Relaxed structures: Fm-3m CaSe(100) on P-3m1 CaMg2N2(0001)

3 cells of CaSe(100) on 5 of CaMg2N2(0001), with [001] along [1-100]; the film is strained by +3.1% and −0.8% in the plane and −0.2% along its normal. The learned potential PET-MAD placed the film on the substrate, for up to three pairs of terminations. DFT then relaxed up to 6 Å on each side of the interface, with the rest of the substrate held and the rest of the film rigid, and the same atoms of each slab alone.

The interface (36 Ca, 30 Mg, 30 N and 21 Se atoms), relaxed in r2SCAN+rVV10:
117
Lattice="0 6.1023 0 -8.8079 -3.0511 0 0 0 50.4" pbc="T T F"
Mg -7.046 -2.032 6.714
Mg -5.285 1.019 6.714
Mg -1.761 1.019 6.714
Mg -3.523 4.07 6.714
Mg 0 4.07 6.714
N -5.284 -1.016 7.305
N -7.046 2.035 7.305
N -3.522 2.035 7.305
N 0.001 2.035 7.305
N -1.761 5.086 7.305
Ca -8.801 -3.047 8.907
Ca -7.04 0.004 8.907
Ca -3.517 0.004 8.907
Ca -5.278 3.055 8.907
Ca -1.755 3.055 8.907
N -7.045 -2.034 10.533
N -8.807 1.017 10.533
N -5.284 1.017 10.533
N -1.761 1.017 10.533
N -3.522 4.068 10.533
Mg -5.284 -1.017 11.078
Mg -7.046 2.034 11.078
Mg -3.522 2.034 11.078
Mg 0.001 2.034 11.078
Mg -1.761 5.085 11.078
Mg -7.046 -2.034 12.767
Mg -5.285 1.017 12.767
Mg -1.762 1.017 12.767
Mg -3.523 4.068 12.767
Mg 0 4.068 12.767
N -5.285 -1.017 13.326
N -7.046 2.034 13.326
N -3.523 2.034 13.326
N 0 2.034 13.326
N -1.762 5.085 13.326
Ca -7.046 0 14.942
Ca -3.523 0 14.942
Ca 0 0 14.942
Ca -5.285 3.051 14.942
Ca -1.762 3.051 14.942
N -7.046 -2.034 16.559
N -5.285 1.017 16.559
N -1.762 1.017 16.559
N -3.523 4.068 16.559
N 0 4.068 16.559
Mg -5.285 -1.017 17.117
Mg -7.046 2.034 17.117
Mg -3.523 2.034 17.117
Mg 0 2.034 17.117
Mg -1.762 5.085 17.117
Mg -7.062 -2.036 18.812
Mg -5.283 1.014 18.813
Mg -1.746 1.015 18.812
Mg -3.525 4.064 18.813
Mg 0 4.083 18.827
N -5.303 -1.018 19.335
N -3.505 2.032 19.335
N -7.061 2.034 19.381
N 0 2.041 19.422
N -1.747 5.085 19.381
Ca -3.497 -0.012 20.929
Ca -5.312 3.039 20.931
Ca -7.009 -0.008 20.985
Ca -1.798 3.043 20.984
Ca 0 0.067 21.095
N -5.274 1.021 22.354
N -3.534 4.072 22.351
N -6.999 -2.032 22.626
N -1.809 1.02 22.62
Mg -5.215 -0.966 23.037
Mg -3.591 2.087 23.035
Mg -6.898 2.014 23.305
N -0.002 4.099 23.287
Mg -1.913 5.066 23.301
Mg -0.002 1.941 23.42
Ca -0.008 4.229 25.73
Se -5.837 1.248 25.932
Se -2.99 4.299 25.927
Ca -5.949 -1.867 26.133
Ca -2.881 1.183 26.136
Se -0.01 1.215 26.055
Ca -5.918 1.246 28.939
Ca -2.911 4.297 28.938
Se -0.011 4.297 28.912
Se -5.868 -1.804 28.971
Se -2.961 1.247 28.971
Ca -0.01 1.25 28.97
Ca -5.883 -1.805 31.893
Se -5.883 1.246 31.893
Ca -2.946 1.246 31.893
Se -0.011 1.246 31.893
Se -2.946 4.297 31.893
Ca -0.011 4.297 31.893
Se -5.883 -1.805 34.848
Ca -5.883 1.246 34.848
Se -2.946 1.246 34.848
Ca -0.011 1.246 34.848
Ca -2.946 4.297 34.848
Se -0.011 4.297 34.848
Ca -5.883 -1.805 37.803
Se -5.883 1.246 37.803
Ca -2.946 1.246 37.803
Se -0.011 1.246 37.803
Se -2.946 4.297 37.803
Ca -0.011 4.297 37.803
Se -5.882 -1.804 40.731
Se -2.946 1.247 40.731
Se -0.01 4.298 40.731
Ca -5.881 1.249 40.773
Ca -0.009 1.249 40.773
Ca -2.945 4.3 40.773
Ca -5.88 -1.803 43.614
Ca -2.944 1.248 43.614
Ca -0.008 4.299 43.614
Se -5.88 1.249 43.727
Se -0.009 1.249 43.727
Se -2.945 4.3 43.727

The strained slab of Fm-3m CaSe(100) alone (21 Ca and 21 Se atoms), relaxed in r2SCAN+rVV10:
42
Lattice="0 6.1023 0 -8.8079 -3.0511 0 0 0 32" pbc="T T F"
Se -5.885 1.257 7.119
Se -0.013 1.257 7.119
Se -2.95 4.308 7.119
Ca -5.885 -1.796 7.233
Ca -2.949 1.256 7.233
Ca -0.013 4.307 7.233
Se -5.886 -1.796 10.117
Ca -5.886 1.255 10.08
Se -2.95 1.255 10.117
Ca -0.014 1.255 10.08
Ca -2.95 4.306 10.08
Se -0.014 4.306 10.117
Ca -5.886 -1.797 13.047
Se -5.886 1.254 13.047
Ca -2.95 1.254 13.047
Se -0.014 1.254 13.047
Se -2.95 4.305 13.047
Ca -0.014 4.305 13.047
Se -5.886 -1.797 16.002
Ca -5.886 1.254 16.002
Se -2.95 1.254 16.002
Ca -0.014 1.254 16.002
Ca -2.95 4.305 16.002
Se -0.014 4.305 16.002
Ca -5.886 -1.797 18.957
Se -5.886 1.254 18.957
Ca -2.95 1.254 18.957
Se -0.014 1.254 18.957
Se -2.95 4.305 18.957
Ca -0.014 4.305 18.957
Se -5.886 -1.796 21.885
Ca -5.884 1.257 21.927
Se -2.95 1.255 21.885
Ca -0.012 1.257 21.927
Ca -2.948 4.308 21.927
Se -0.014 4.306 21.885
Ca -5.884 -1.795 24.768
Ca -2.948 1.256 24.768
Ca -0.012 4.307 24.768
Se -5.884 1.257 24.881
Se -0.012 1.257 24.881
Se -2.948 4.308 24.881
